Relaxed crystal structures

Ga4NbO8 (C2/m), relaxed in r2SCAN:
{"group": "C2/m", "cell": {"a": 12.413, "b": 3.01, "c": 9.788, "beta": 125.24}, "sites": [["Ga", "4i", 0.2364, 0, 0.6282], ["Ga", "4i", 0.4603, 0, 0.2903], ["Nb", "2a", 0, 0, 0], ["O", "4i", 0.1057, 0, 0.6777], ["O", "4i", 0.1705, 0, 0.2242], ["O", "4i", 0.3551, 0, 0.5445], ["O", "4i", 0.4372, 0, 0.0889]]}

Mn3Ga2O8 (C2/m), relaxed in HSEsol:
{"group": "C2/m", "cell": {"a": 13.045, "b": 2.918, "c": 9.544, "beta": 127.83}, "sites": [["Mn", "4i", 0.2343, 0, 0.6398], ["Ga", "4i", 0.4669, 0, 0.2828], ["Mn", "2a", 0, 0, 0], ["O", "4i", 0.1078, 0, 0.7085], ["O", "4i", 0.1655, 0, 0.2142], ["O", "4i", 0.3562, 0, 0.5274], ["O", "4i", 0.4561, 0, 0.0802]]}

GaCrO3 (C2/c), relaxed in r2SCAN:
{"group": "C2/c", "cell": {"a": 9.48, "b": 8.702, "c": 5.162, "beta": 99.14}, "sites": [["Ga", "8f", 0.1883, 0.0958, 0.3024], ["Cr", "4e", 0, 0.4119, 0.25], ["Cr", "4e", 0, 0.7646, 0.25], ["O", "8f", 0.111, 0.4103, 0.6175], ["O", "8f", 0.1102, 0.2567, 0.1049], ["O", "8f", 0.1313, 0.0844, 0.6273]]}

GaCrO3 (R-3), relaxed in r2SCAN:
{"group": "R-3", "cell": {"a": 4.969, "c": 13.576}, "sites": [["Ga", "6c", 0, 0, 0.3567], ["Cr", "6c", 0, 0, 0.1537], ["O", "18f", 0.3047, 0.0003, 0.2505]]}

GaCrO3 (R32), relaxed in r2SCAN:
{"group": "R32", "cell": {"a": 4.989, "c": 13.458}, "sites": [["Cr", "6c", 0, 0, 0.0995], ["Ga", "6c", 0, 0, 0.3972], ["O", "9d", 0.3061, 0, 0], ["O", "9e", 0.696, 0, 0.5]]}
